Relaxed structures from a DFT study of Mn on Y's site in YAl3N4 (Cm)

They can include metastable forms and reference structures, such as a clean host or a free molecule. Learned potentials proposed many of the starting structures, and made any amorphous part.

A periodic cell (Al54MnN72Y17, charge -1, atomic moments summing to 4.5 μB), relaxed in r2SCAN:
144
Lattice="-6.4205 -3.2708 -10.0826 -5.9223 -11.4476 0.0128 -11.8446 6.5415 0.0256" pbc="T T T"
Y -12.328 -8.227 -10.067
Y -12.313 -4.925 -10.068
Y -18.253 -3.223 -10.054
Y -12.313 -1.635 -10.068
Y -18.27 -9.802 -10.043
Y -18.272 -6.528 -10.049
N -12.184 -13.229 -8.767
N -18.113 1.785 -8.758
N -12.186 -9.884 -8.744
N -18.088 -8.164 -8.7
N -12.191 -6.572 -8.728
N -18.111 -4.878 -8.717
N -12.2 -3.279 -8.723
N -18.114 -1.561 -8.735
N -12.19 0.001 -8.716
N -15.437 -9.818 -8.595
N -9.526 -8.186 -8.618
N -15.437 -6.536 -8.593
N -21.365 -4.926 -8.587
N -9.532 -4.906 -8.615
N -15.449 -3.255 -8.598
N -9.529 -1.644 -8.615
N -15.446 0.027 -8.599
N -21.296 -8.174 -8.547
Al -10.486 -9.84 -7.994
Al -16.39 -8.176 -7.962
Al -22.346 -6.599 -7.984
Al -10.482 -6.547 -7.99
Al -16.409 -4.894 -7.97
Al -10.489 -3.275 -7.986
Al -16.417 -1.599 -7.979
Al -10.478 -0.009 -7.982
Al -16.43 1.702 -8.001
Al -7.73 -4.851 -7.668
Al -7.727 -1.693 -7.667
Al -13.661 -9.845 -7.627
Al -19.568 -8.169 -7.584
Al -13.671 -6.553 -7.616
Al -19.594 -4.9 -7.604
Al -13.68 -3.27 -7.613
Al -19.591 -1.607 -7.62
Al -13.679 0.009 -7.61
N -13.534 -11.486 -6.655
N -7.621 -6.507 -6.672
N -13.545 -8.199 -6.634
N -19.445 -6.527 -6.604
N -13.553 -4.915 -6.627
N -7.644 -3.271 -6.607
N -19.466 -3.25 -6.629
N -13.559 -1.633 -6.62
N -13.521 1.637 -6.616
N -11.041 -9.822 -6.117
N -16.952 -8.174 -6.088
N -11.048 -6.545 -6.114
N -16.967 -4.893 -6.1
N -11.062 -3.274 -6.115
N -16.974 -1.621 -6.108
N -5.117 -1.646 -6.132
N -11.037 -0.009 -6.107
N -16.974 1.648 -6.113
Al -11.929 -11.465 -5.62
Al -11.931 -8.187 -5.604
Al -17.846 -6.533 -5.569
Al -11.942 -4.912 -5.598
Al -17.859 -3.258 -5.586
Al -6.019 -3.268 -5.611
Al -11.943 -1.635 -5.596
Al -17.86 0.019 -5.607
Al -11.919 1.633 -5.587
Y -9.108 -9.814 -5.025
Y -15.028 -8.167 -4.995
Y -20.954 -6.536 -5.003
Y -9.107 -6.533 -5.046
Y -15.048 -4.905 -5.003
Y -9.14 -3.269 -5.017
Y -15.057 -1.646 -4.999
Y -9.096 -0.006 -5.041
Y -15.045 1.636 -5.032
N -8.958 -11.447 -3.67
N -8.983 -8.166 -3.691
N -8.986 -4.911 -3.674
N -8.981 -1.631 -3.671
N -14.903 0.005 -3.674
N -8.975 1.627 -3.683
N -14.897 3.267 -3.676
N -12.24 -8.175 -3.555
N -14.92 -6.527 -3.641
N -6.315 -6.533 -3.579
N -12.24 -4.907 -3.551
N -14.924 -3.282 -3.643
N -6.309 -3.268 -3.561
N -12.241 -1.641 -3.55
N -6.307 -0.003 -3.576
N -12.227 1.632 -3.554
N -18.152 -6.541 -3.54
N -18.159 -3.263 -3.549
Al -7.276 -8.172 -2.942
Al -13.212 -6.534 -2.909
Al -19.094 -4.904 -2.869
Al -7.276 -4.903 -2.939
Al -13.216 -3.278 -2.911
Al -7.271 -1.636 -2.938
Al -13.199 0.002 -2.928
Al -7.27 1.632 -2.94
Al -13.193 3.273 -2.927
Al -10.458 -8.178 -2.57
Al -10.468 -4.911 -2.564
Al -4.529 -3.266 -2.583
Al -10.467 -1.634 -2.565
Al -16.388 0.002 -2.56
Al -4.529 0 -2.589
Al -10.459 1.636 -2.569
Al -16.407 -6.517 -2.514
Al -16.411 -3.292 -2.516
N -10.323 -9.817 -1.59
N -10.35 -6.545 -1.575
N -4.416 -4.901 -1.602
N -10.345 -3.272 -1.577
N -16.26 -1.623 -1.579
N -4.399 -1.628 -1.6
N -10.334 -0.001 -1.582
N -10.33 3.261 -1.59
N -16.341 -4.904 -1.5
N -7.845 -8.176 -1.078
N -7.841 -4.908 -1.068
N -7.831 -1.635 -1.065
N -13.76 0.002 -1.061
N -1.866 0.002 -1.062
N -7.828 1.637 -1.069
N -13.765 3.272 -1.064
N -13.779 -6.529 -1.044
N -13.783 -3.279 -1.046
Al -8.691 -9.839 -0.556
Al -8.725 -6.552 -0.555
Al -8.725 -3.272 -0.552
Al -2.768 -1.607 -0.568
Al -8.721 0.003 -0.554
Al -8.729 3.274 -0.555
Al -14.72 -4.903 -0.499
Al -14.654 -1.632 -0.544
Al -14.643 1.644 -0.55
Mn -5.963 -11.443 -0.023
Y -5.91 -8.303 0.007
Y -11.83 3.4 0.016

A periodic cell (Al54MnN72Y17, charge +1, atomic moments summing to 2.8 μB), relaxed in r2SCAN:
144
Lattice="-6.4205 -3.2708 -10.0826 -5.9223 -11.4476 0.0128 -11.8446 6.5415 0.0256" pbc="T T T"
Y -12.313 -11.562 -10.061
Y -18.229 0.119 -10.056
N -12.215 -13.374 -8.832
N -12.183 -9.882 -8.755
N -18.115 -1.563 -8.752
N -18.143 1.931 -8.827
N -18.097 -8.163 -8.724
N -12.187 -6.565 -8.739
N -18.128 -4.885 -8.731
N -12.206 -3.279 -8.745
N -12.202 -0.004 -8.74
N -15.439 -9.819 -8.609
N -21.306 -8.174 -8.567
N -9.526 -8.188 -8.631
N -15.441 -6.536 -8.612
N -21.406 -4.943 -8.605
N -9.519 -4.899 -8.63
N -15.457 -3.256 -8.619
N -9.52 -1.647 -8.631
N -15.489 0.042 -8.624
Al -10.484 -9.831 -7.996
Al -16.394 -8.173 -7.984
Al -22.311 -6.614 -7.98
Al -10.486 -6.554 -7.995
Al -16.415 -4.899 -7.992
Al -10.509 -3.275 -7.995
Al -16.415 -1.613 -7.992
Al -10.494 0.002 -7.999
Al -16.396 1.716 -8.003
Al -7.771 -4.831 -7.662
Al -7.771 -1.71 -7.661
Al -13.668 -9.834 -7.646
Al -19.557 -8.17 -7.589
Al -13.674 -6.551 -7.631
Al -19.602 -4.904 -7.612
Al -13.687 -3.274 -7.632
Al -19.599 -1.614 -7.642
Al -13.685 0.007 -7.625
N -13.51 -11.505 -6.709
N -7.597 -6.486 -6.729
N -13.542 -8.202 -6.64
N -19.469 -6.53 -6.606
N -13.555 -4.916 -6.638
N -7.648 -3.27 -6.611
N -19.481 -3.247 -6.637
N -13.572 -1.633 -6.642
N -13.536 1.635 -6.633
N -5.117 -1.648 -6.174
N -16.978 1.657 -6.162
N -11.031 -9.824 -6.123
N -16.962 -8.176 -6.11
N -11.034 -6.546 -6.12
N -16.975 -4.896 -6.12
N -11.068 -3.274 -6.134
N -16.97 -1.621 -6.125
N -11.038 -0.011 -6.126
Al -11.919 -11.461 -5.642
Al -11.924 -8.186 -5.609
Al -17.849 -6.537 -5.597
Al -11.943 -4.916 -5.611
Al -17.858 -3.258 -5.616
Al -6.019 -3.264 -5.615
Al -11.951 -1.636 -5.616
Al -17.848 0.02 -5.634
Al -11.925 1.629 -5.605
Y -9.081 -6.535 -5.069
Y -9.088 0 -5.078
Y -9.101 -9.825 -5.012
Y -15.037 -8.155 -5.012
Y -20.96 -6.526 -4.989
Y -15.055 -4.909 -5.022
Y -9.159 -3.268 -5.02
Y -15.054 -1.659 -5.006
Y -15.05 1.636 -5.039
N -8.967 -8.164 -3.701
N -8.981 -4.918 -3.693
N -8.979 -1.614 -3.699
N -14.907 -0.001 -3.688
N -8.975 1.629 -3.711
N -14.882 3.269 -3.685
N -8.907 -11.449 -3.623
N -12.233 -8.175 -3.551
N -18.134 -6.548 -3.552
N -14.939 -6.516 -3.631
N -6.308 -6.524 -3.607
N -12.247 -4.911 -3.56
N -18.144 -3.257 -3.561
N -14.949 -3.303 -3.629
N -6.289 -3.257 -3.575
N -12.253 -1.651 -3.568
N -6.283 -0.002 -3.587
N -12.227 1.624 -3.572
Al -7.261 -8.157 -2.955
Al -7.272 -4.897 -2.953
Al -7.273 -1.63 -2.958
Al -7.273 1.637 -2.96
Al -13.215 -6.53 -2.921
Al -19.026 -4.906 -2.911
Al -13.222 -3.289 -2.925
Al -13.201 -0.007 -2.944
Al -13.178 3.257 -2.939
Al -10.44 -8.175 -2.577
Al -10.464 -4.917 -2.579
Al -4.508 -3.259 -2.586
Al -10.467 -1.635 -2.587
Al -16.389 0.017 -2.576
Al -4.512 0.002 -2.588
Al -10.461 1.619 -2.594
Al -16.428 -6.557 -2.539
Al -16.438 -3.255 -2.54
N -10.258 -9.829 -1.581
N -10.339 -6.55 -1.581
N -4.404 -4.892 -1.61
N -10.343 -3.273 -1.6
N -16.288 -1.611 -1.579
N -4.335 -1.61 -1.586
N -10.332 -0.006 -1.603
N -10.354 3.247 -1.596
N -16.471 -4.906 -1.424
N -7.803 -8.162 -1.076
N -13.812 -6.515 -1.055
N -7.833 -4.903 -1.084
N -13.815 -3.295 -1.056
N -7.822 -1.632 -1.087
N -13.76 -0.011 -1.072
N -7.827 1.642 -1.088
N -13.723 3.26 -1.061
N -1.651 0.003 -1.002
Al -8.718 -6.537 -0.562
Al -8.723 -3.268 -0.572
Al -14.661 -1.631 -0.559
Al -8.718 0 -0.574
Al -14.635 1.633 -0.554
Al -8.734 3.267 -0.575
Al -8.663 -9.795 -0.531
Al -14.705 -4.904 -0.483
Al -2.739 -1.65 -0.539
Y -11.858 -6.534 0.016
Mn -17.769 -4.902 0.018
Y -5.903 -4.947 0.001
Y -11.855 -3.257 0.007
Y -5.887 -1.655 -0.006
Y -11.825 0.04 0.009
Y -5.886 1.631 -0.013

A periodic cell (Al27MnN36Y8, charge +2, net moment 2 μB), relaxed in HSE06:
72
Lattice="0 -9.8123 0 9.1326 0 5.0285 -8.6343 -4.9061 5.0669" pbc="T T T"
N 0.113 -8.484 1.132
N 0.112 -1.326 1.133
N 0.144 -4.905 1.278
Al 1.905 -8.242 2.047
Al 1.904 -1.567 2.046
Al 1.843 -4.904 2.063
Al -1.394 -11.385 2.407
Al -1.394 -8.24 2.406
Al -1.346 -4.907 2.385
N -1.192 -6.584 3.343
N -1.192 -3.229 3.343
N -1.22 -9.812 3.421
N 4.706 -4.908 3.424
N 4.782 -8.195 3.484
N 4.778 -1.62 3.483
N 1.295 -8.186 3.866
N 1.288 -4.903 3.925
N 1.293 -1.622 3.864
N -4.639 -9.809 3.967
N -4.65 -6.51 4.006
N -4.65 -3.297 4.005
Al 0.4 -9.81 4.434
Al 0.415 -6.548 4.398
Al 0.414 -3.26 4.398
Al -5.525 -11.446 4.483
Al -5.525 -8.173 4.483
Al 6.37 -8.13 4.523
Al 6.329 -4.904 4.454
Al 6.368 -1.678 4.522
Al -5.534 -4.904 4.589
Mn 9.118 -9.813 5.028
Y 3.211 -8.151 5.043
Y -2.663 -6.518 5.042
Y 3.204 -4.907 5.049
Y -2.665 -3.296 5.042
Y 3.208 -1.661 5.043
Y -8.611 -11.502 5.063
Y -2.708 -9.814 5.054
Y -8.611 -8.12 5.062
N -2.571 -11.472 6.375
N 3.325 -9.813 6.351
N -2.573 -8.155 6.376
N 3.296 -6.514 6.442
N 3.296 -3.299 6.442
N -5.86 -11.479 6.514
N 0.095 -9.811 6.473
N 5.997 -8.17 6.5
N -5.862 -8.141 6.514
N 0.122 -6.55 6.495
N -2.477 -4.907 6.461
N 5.995 -4.904 6.494
N 0.123 -3.26 6.496
N 5.998 -1.639 6.498
N -5.727 -4.904 6.57
Al -0.863 -11.441 7.128
Al 5.019 -9.811 7.123
Al -0.863 -8.182 7.128
Al -0.752 -4.905 7.136
Al 5.026 -6.514 7.153
Al 5.026 -3.295 7.153
Al 1.813 -13.041 7.528
Al -4.022 -11.467 7.521
Al 1.856 -9.814 7.482
Al -4.023 -8.161 7.521
Al 1.813 -6.587 7.527
Al -3.979 -4.907 7.547
N 1.979 -11.427 8.493
N 1.979 -8.2 8.492
N 1.766 -4.907 8.761
N -1.393 -11.432 9.013
N -1.393 -8.187 9.014
N -1.126 -4.902 9.176

A periodic cell (Al27MnN36Y8, charge +1, net moment 3 μB), relaxed in HSE06:
72
Lattice="0 -9.8123 0 9.1326 0 5.0285 -8.6343 -4.9061 5.0669" pbc="T T T"
N 0.11 -8.459 1.216
N 0.11 -1.349 1.216
N 0.145 -4.905 1.272
Al 1.856 -8.251 2.058
Al 1.839 -4.904 2.063
Al 1.857 -1.557 2.059
Al -1.359 -11.379 2.424
Al -1.359 -8.246 2.424
Al -1.334 -4.907 2.395
N -1.188 -6.574 3.359
N 4.715 -4.907 3.421
N -1.188 -3.238 3.358
N -1.234 -9.812 3.47
N 4.781 -8.202 3.473
N 4.78 -1.614 3.471
N 1.299 -8.189 3.906
N 1.29 -4.903 3.929
N 1.299 -1.619 3.907
N -4.651 -9.809 3.97
N -4.651 -6.514 3.992
N -4.652 -3.293 3.991
Al 0.414 -6.549 4.419
Al 0.414 -3.258 4.42
Al -5.534 -11.453 4.48
Al 0.396 -9.81 4.466
Al -5.535 -8.167 4.48
Al 6.383 -8.159 4.503
Al -5.565 -4.904 4.548
Al 6.341 -4.904 4.452
Al 6.383 -1.65 4.501
Y 3.223 -8.164 5.042
Y -2.671 -6.525 5.032
Y 3.211 -4.906 5.039
Y -2.672 -3.289 5.031
Y 3.225 -1.647 5.041
Y -8.609 -11.526 5.075
Y -2.729 -9.814 5.071
Y -8.608 -8.096 5.075
N -2.572 -11.477 6.384
N 3.33 -9.812 6.367
N -2.572 -8.151 6.384
N 3.315 -6.521 6.419
N -2.499 -4.906 6.428
N 3.314 -3.29 6.419
N -5.862 -11.481 6.522
N 0.094 -9.811 6.495
N 6.011 -8.178 6.501
N -5.864 -8.139 6.522
N 0.114 -6.551 6.481
N 6.007 -4.904 6.492
N 0.115 -3.259 6.482
N 6.011 -1.63 6.499
N -5.748 -4.904 6.557
Al -0.86 -11.447 7.132
Al 5.031 -9.81 7.127
Al -0.859 -8.177 7.132
Al 5.038 -6.524 7.14
Al -0.773 -4.905 7.133
Al 5.038 -3.285 7.14
Al -4.029 -11.473 7.521
Al 1.856 -9.814 7.496
Al -4.03 -8.154 7.52
Al 1.823 -6.555 7.513
Al -3.996 -4.907 7.523
Al 1.823 -3.26 7.514
N 1.977 -11.443 8.487
N 1.976 -8.185 8.487
N 1.79 -4.908 8.636
N -1.391 -11.439 9.015
N -1.391 -8.18 9.015
N -1.157 -4.904 9.092
Mn 0.488 -4.906 10.073

A periodic cell (Al27MnN36Y8, net moment 4 μB), relaxed in HSE06:
72
Lattice="0 -9.8123 0 9.1326 0 5.0285 -8.6343 -4.9061 5.0669" pbc="T T T"
Mn -0.029 -9.811 0.019
N 0.125 -8.405 1.254
N 0.146 -4.906 1.272
N 0.151 -1.405 1.255
Al 1.85 -8.247 2.059
Al 1.842 -4.905 2.059
Al 1.86 -1.565 2.06
Al -1.346 -8.239 2.417
Al -1.326 -4.908 2.402
Al -1.333 -1.573 2.416
N -1.187 -6.567 3.372
N 4.715 -4.902 3.42
N -1.182 -3.245 3.368
N -1.228 -9.815 3.471
N 4.744 -8.182 3.455
N 4.749 -1.623 3.454
N 1.296 -8.185 3.924
N 1.292 -4.904 3.93
N 1.3 -1.623 3.928
N -4.646 -9.812 3.969
N -4.637 -6.529 3.986
N -4.64 -3.284 3.983
Al 0.41 -6.546 4.437
Al 6.341 -4.898 4.448
Al 0.412 -3.261 4.437
Al -5.531 -11.455 4.478
Al 0.399 -9.811 4.47
Al -5.529 -8.169 4.477
Al 6.365 -8.187 4.472
Al -5.574 -4.909 4.527
Al 6.369 -1.609 4.474
Y 3.22 -8.171 5.044
Y -2.673 -6.528 5.03
Y 3.216 -4.913 5.037
Y -2.674 -3.279 5.024
Y 3.225 -1.648 5.044
Y -8.616 -11.528 5.069
Y -2.725 -9.81 5.068
Y -8.608 -8.094 5.072
N -2.573 -11.467 6.385
N 3.338 -9.817 6.375
N -2.569 -8.155 6.387
N 3.329 -6.531 6.407
N -2.527 -4.901 6.397
N 3.327 -3.293 6.407
N -5.853 -11.47 6.518
N 0.096 -9.81 6.503
N -5.847 -8.152 6.521
N 6.011 -8.178 6.505
N 0.108 -6.543 6.492
N 6.015 -4.904 6.493
N 0.109 -3.265 6.494
N 6.016 -1.629 6.498
N -5.747 -4.902 6.558
Al -0.86 -11.448 7.135
Al 5.044 -9.813 7.125
Al -0.857 -8.168 7.137
Al 5.047 -6.535 7.136
Al 5.046 -3.281 7.134
Al -0.819 -4.898 7.167
Al -4.04 -11.466 7.515
Al 1.863 -9.819 7.501
Al -4.037 -8.157 7.514
Al 1.845 -6.529 7.527
Al -4.005 -4.903 7.517
Al 1.843 -3.296 7.528
N 1.983 -11.454 8.484
N 1.985 -8.187 8.483
N 1.879 -4.921 8.601
N -1.404 -11.438 9.012
N -1.399 -8.167 9.015
N -1.304 -4.886 9.054

A periodic cell (Al27MnN36Y8, charge -1, net moment 5 μB), relaxed in HSE06:
72
Lattice="0 -9.8123 0 9.1326 0 5.0285 -8.6343 -4.9061 5.0669" pbc="T T T"
N 0.145 -8.288 1.287
N 0.143 -4.907 1.287
N 0.145 -1.523 1.286
Al 1.827 -8.227 2.052
Al 1.838 -4.905 2.06
Al 1.827 -1.582 2.051
Al -1.309 -8.22 2.412
Al -1.318 -4.907 2.422
Al -1.309 -1.593 2.411
N 4.734 -8.18 3.448
N -1.203 -6.554 3.41
N 4.712 -4.907 3.426
N -1.201 -3.259 3.408
N 4.734 -1.635 3.447
N -1.22 -9.813 3.465
N 1.296 -8.181 3.947
N 1.29 -4.904 3.94
N 1.297 -1.627 3.947
N -4.636 -9.809 3.965
N -4.637 -6.529 3.981
N -4.636 -3.277 3.98
Al 6.339 -4.904 4.449
Al -5.525 -11.45 4.478
Al 0.4 -9.811 4.469
Al -5.525 -8.17 4.478
Al 6.364 -8.197 4.466
Al 0.403 -6.546 4.451
Al -5.583 -4.904 4.52
Al 0.403 -3.262 4.45
Al 6.364 -1.611 4.465
Y 3.222 -8.167 5.039
Y -2.69 -6.532 5.039
Y 3.215 -4.907 5.038
Y -2.689 -3.281 5.038
Y 3.224 -1.643 5.04
Y -8.616 -11.525 5.06
Y -2.715 -9.814 5.056
Y -8.616 -8.1 5.061
N -2.57 -11.46 6.386
N 3.352 -9.811 6.369
N -2.569 -8.167 6.386
N 3.342 -6.529 6.394
N -2.54 -4.907 6.396
N 3.341 -3.283 6.394
N -5.828 -11.456 6.518
N 0.099 -9.811 6.51
N -5.828 -8.165 6.519
N 6.016 -8.176 6.505
N 0.105 -6.543 6.503
N 6.02 -4.904 6.497
N 0.105 -3.267 6.504
N 6.017 -1.632 6.503
N -5.759 -4.904 6.559
Al -0.861 -11.452 7.138
Al 5.058 -9.81 7.121
Al -0.861 -8.171 7.139
Al 5.055 -6.536 7.133
Al 5.054 -3.272 7.133
Al -0.836 -4.905 7.18
Al -4.042 -11.462 7.511
Al 1.877 -9.813 7.498
Al -4.042 -8.166 7.511
Al 1.86 -6.519 7.529
Al -4.019 -4.907 7.518
Al 1.86 -3.295 7.529
N 2.004 -11.446 8.473
N 2.004 -8.181 8.473
N 1.93 -4.907 8.544
N -1.417 -11.444 9.007
N -1.417 -8.175 9.007
N -1.378 -4.903 9.03
Mn 0.459 -4.905 10.057

A periodic cell (Al27MnN36Y8, charge +4), relaxed in HSE06:
72
Lattice="0 -9.8123 0 9.1326 0 5.0285 -8.6343 -4.9061 5.0669" pbc="T T T"
N 0.064 -8.547 1.071
N 0.071 -1.265 1.075
N 0.137 -4.905 1.276
Al 1.996 -8.229 2.078
Al 1.838 -4.904 2.062
Al 1.989 -1.58 2.075
Al -1.45 -11.395 2.418
Al -1.453 -8.222 2.418
Al -1.362 -4.904 2.377
N -1.204 -6.588 3.334
N -1.198 -3.217 3.332
N -1.197 -9.808 3.367
N 4.711 -4.906 3.431
N 4.783 -8.185 3.486
N 4.78 -1.628 3.485
N 1.306 -8.188 3.84
N 1.305 -1.62 3.84
N 1.281 -4.906 3.915
N -4.621 -9.81 3.972
N -4.668 -6.501 4.018
N -4.662 -3.307 4.02
N 7.58 -9.813 4.202
Al 0.413 -9.811 4.412
Al 0.419 -6.553 4.357
Al 0.423 -3.257 4.357
Al -5.518 -11.441 4.485
Al -5.521 -8.182 4.485
Al 6.329 -4.904 4.464
Al 6.321 -8.044 4.555
Al -5.505 -4.902 4.632
Al 6.319 -1.765 4.555
Y -2.675 -9.819 5.041
Mn 9.081 -9.812 5.011
Y 3.214 -8.156 5.049
Y -2.672 -6.517 5.048
Y 3.193 -4.902 5.044
Y -2.667 -3.293 5.046
Y 3.21 -1.666 5.048
Y -8.598 -11.503 5.078
Y -8.599 -8.12 5.079
N -2.567 -11.47 6.369
N 3.314 -9.814 6.353
N -2.57 -8.161 6.367
N 3.292 -6.512 6.444
N 3.292 -3.304 6.449
N -5.867 -11.477 6.507
N 0.093 -9.812 6.452
N 5.98 -8.162 6.496
N -5.868 -8.143 6.505
N 0.135 -6.559 6.494
N -2.45 -4.906 6.479
N 5.985 -4.904 6.497
N 0.137 -3.256 6.494
N 5.981 -1.646 6.494
N -5.702 -4.904 6.587
Al -0.708 -4.906 7.037
Al -0.865 -11.434 7.129
Al 4.998 -9.811 7.128
Al -0.869 -8.192 7.128
Al 5.01 -6.492 7.169
Al 5.012 -3.316 7.17
Al 1.809 -12.967 7.487
Al -4.011 -11.448 7.517
Al 1.841 -9.813 7.475
Al -4.014 -8.177 7.517
Al 1.809 -6.661 7.482
Al -3.944 -4.906 7.569
N 1.977 -11.414 8.501
N 1.972 -8.212 8.501
N 1.713 -4.896 8.896
N -1.378 -11.425 9.021
N -1.379 -8.194 9.02

A periodic cell (Al27MnN36Y8, charge -2, net moment 4 μB), relaxed in HSE06:
72
Lattice="0 -9.8123 0 9.1326 0 5.0285 -8.6343 -4.9061 5.0669" pbc="T T T"
N 0.138 -8.298 1.312
N 0.13 -4.924 1.278
N 0.132 -1.51 1.28
Al 1.816 -1.587 2.046
Al 1.825 -8.23 2.068
Al 1.826 -4.901 2.052
Al -1.333 -8.219 2.419
Al -1.316 -4.917 2.427
Al -1.31 -1.584 2.417
Al 4.516 -3.258 2.55
N 4.748 -8.181 3.447
N -1.23 -6.566 3.428
N 4.765 -4.986 3.422
N -1.18 -3.258 3.393
N 4.789 -1.557 3.447
N -1.25 -9.803 3.484
N 1.263 -11.406 3.934
N 1.256 -4.938 3.926
N -4.632 -9.812 3.963
N 1.299 -8.182 3.962
N -4.638 -6.525 3.98
N -4.631 -3.277 3.996
Al 0.429 -3.264 4.43
Al -5.522 -11.45 4.477
Al 0.386 -9.801 4.473
Al -5.537 -8.17 4.455
Al 6.376 -8.198 4.463
Al 0.39 -6.557 4.456
Al -5.583 -4.903 4.521
Al 6.355 -4.921 4.456
Al 6.383 -1.595 4.474
Y 3.212 -4.845 4.957
Y -2.668 -3.279 5.009
Y 3.221 -1.703 4.97
Y -8.602 -11.545 5.06
Y -2.734 -9.799 5.093
Y 3.24 -8.158 5.052
Y -8.591 -8.103 5.065
Y -2.709 -6.547 5.073
N -2.553 -11.479 6.372
N 3.35 -9.832 6.353
N -2.613 -8.165 6.446
N 3.338 -6.499 6.382
N -2.524 -4.887 6.381
N 3.349 -3.285 6.427
N -5.828 -11.461 6.517
N 0.083 -9.808 6.512
N -5.878 -8.163 6.454
N 6.005 -8.175 6.494
N 0.09 -6.545 6.506
N 6.034 -4.906 6.506
N 0.119 -3.267 6.499
N 6.029 -1.629 6.513
N -5.757 -4.903 6.562
Al -0.849 -11.458 7.135
Al 5.044 -9.822 7.114
Al 5.04 -6.52 7.129
Al 5.05 -3.273 7.132
Al -0.884 -8.169 7.162
Al -0.825 -4.897 7.176
Al -4.021 -11.486 7.509
Al 1.883 -9.817 7.477
Al 1.864 -6.51 7.512
Al -3.997 -4.884 7.515
Al 1.875 -3.293 7.527
N 1.995 -8.179 8.443
N 2.008 -11.439 8.476
N 1.929 -4.906 8.553
N -1.39 -11.457 9.006
N -1.405 -8.176 9.034
N -1.347 -4.891 9.031
Mn 0.471 -4.897 10.06

A periodic cell (Al27MnN36Y8, charge +3, net moment 1 μB), relaxed in HSE06:
72
Lattice="0 -9.8123 0 9.1326 0 5.0285 -8.6343 -4.9061 5.0669" pbc="T T T"
N 0.089 -8.502 1.131
N 0.091 -1.307 1.131
N 0.136 -4.904 1.287
Al 1.917 -8.237 2.054
Al 1.843 -4.903 2.067
Al 1.917 -1.57 2.053
Al -1.422 -8.21 2.383
Al -1.364 -4.907 2.384
Al -1.418 -1.602 2.382
N -1.199 -6.583 3.345
N -1.197 -3.229 3.345
N -1.177 -9.812 3.353
N 4.711 -4.909 3.416
N 4.781 -8.191 3.474
N 4.781 -1.627 3.47
N 1.303 -8.179 3.865
N 1.293 -4.902 3.927
N 1.302 -1.625 3.865
N -4.598 -9.809 3.98
N -4.652 -6.508 4.014
N -4.653 -3.3 4.01
N 7.503 -9.809 4.14
Al 0.437 -9.808 4.429
Al 0.419 -6.545 4.393
Al 0.418 -3.26 4.393
Al -5.512 -11.439 4.487
Al -5.512 -8.181 4.487
Al 6.361 -8.112 4.524
Al 6.337 -4.904 4.456
Al 6.362 -1.696 4.521
Al -5.532 -4.904 4.599
Y -2.638 -9.819 5.038
Mn 9.093 -9.811 5.009
Y 3.221 -8.146 5.048
Y -2.666 -6.522 5.05
Y -2.67 -3.297 5.046
Y 3.222 -1.661 5.045
Y -8.591 -11.503 5.071
Y -8.592 -8.118 5.071
Y 3.213 -4.904 5.053
N -2.578 -11.46 6.376
N 3.32 -9.812 6.353
N -2.577 -8.177 6.374
N 3.287 -6.508 6.45
N 3.287 -3.297 6.449
N -5.87 -11.478 6.511
N 0.083 -9.812 6.46
N 5.982 -8.163 6.495
N -5.87 -8.142 6.511
N 0.113 -6.552 6.503
N -2.478 -4.907 6.465
N 5.985 -4.904 6.493
N 0.118 -3.259 6.506
N 5.983 -1.643 6.491
N -5.734 -4.903 6.573
Al -0.863 -11.441 7.138
Al 5.011 -9.81 7.124
Al -0.863 -8.184 7.138
Al -0.748 -4.905 7.115
Al 5.018 -6.508 7.162
Al 5.017 -3.3 7.16
Al 1.807 -13.028 7.529
Al -4.035 -11.464 7.515
Al 1.85 -9.816 7.477
Al -4.036 -8.167 7.513
Al 1.807 -6.601 7.528
Al -3.984 -4.906 7.549
N 1.986 -11.42 8.494
N 1.985 -8.21 8.492
N 1.75 -4.907 8.784
N -1.38 -11.429 9.022
N -1.38 -8.19 9.021

A periodic cell (Al27MnN36Y8, charge +4), relaxed in HSE06:
72
Lattice="0 -9.8123 0 9.1326 0 5.0285 -8.6343 -4.9061 5.0669" pbc="T T T"
N 0.085 -8.488 1.152
N 0.082 -1.326 1.152
N 0.117 -4.908 1.285
Al 1.902 -8.231 2.058
Al 1.823 -4.905 2.067
Al 1.896 -1.587 2.061
Al -1.435 -8.179 2.348
Al -1.376 -4.909 2.38
Al -1.433 -1.634 2.356
Al 4.561 -0.033 2.521
N -1.12 -9.81 3.301
N 4.827 -8.201 3.406
N -1.225 -6.594 3.366
N 4.703 -4.914 3.414
N -1.227 -3.227 3.366
N 4.778 -1.642 3.46
N 1.323 -8.175 3.887
N 1.266 -4.905 3.928
N 1.3 -1.634 3.882
N -4.575 -9.809 3.97
N -4.637 -6.506 4.018
N -4.641 -3.306 4.022
N 7.522 -9.812 4.149
Al 0.413 -6.55 4.4
Al 0.405 -3.265 4.399
Al -5.5 -11.433 4.487
Al 0.485 -9.806 4.466
Al -5.502 -8.186 4.491
Al 6.39 -8.118 4.507
Al 6.326 -4.908 4.453
Al 6.36 -1.704 4.518
Al -5.545 -4.906 4.595
Y -2.599 -9.791 4.993
Mn 9.1 -9.815 5.031
Y 3.274 -8.139 5.03
Y 3.19 -4.906 5.043
Y -8.584 -11.497 5.056
Y -8.594 -8.128 5.057
Y -2.672 -6.474 5.056
Y -2.677 -3.3 5.06
Y 3.226 -1.682 5.057
N -2.578 -11.434 6.332
N 3.313 -9.804 6.33
N -2.591 -8.152 6.338
N 3.289 -6.517 6.44
N -5.875 -11.476 6.508
N 0.067 -9.803 6.451
N 5.974 -8.163 6.47
N -5.88 -8.149 6.509
N 0.097 -6.543 6.518
N 5.987 -4.908 6.495
N 0.107 -3.256 6.523
N 3.291 -3.313 6.456
N 5.976 -1.649 6.484
N -5.749 -4.913 6.58
N -2.463 -4.894 6.611
Al -0.869 -11.43 7.133
Al 5.002 -9.813 7.111
Al -0.879 -8.178 7.136
Al 5.015 -6.502 7.158
Al -0.656 -4.899 7.209
Al 5.017 -3.314 7.164
Al 1.822 -13.015 7.536
Al -4.043 -11.431 7.473
Al 1.854 -9.805 7.471
Al -4.051 -8.188 7.493
Al 1.822 -6.613 7.527
N 2.002 -11.406 8.489
N 1.997 -8.212 8.494
N 1.749 -4.907 8.791
N -1.381 -11.428 9.008
N -1.391 -8.194 9.01
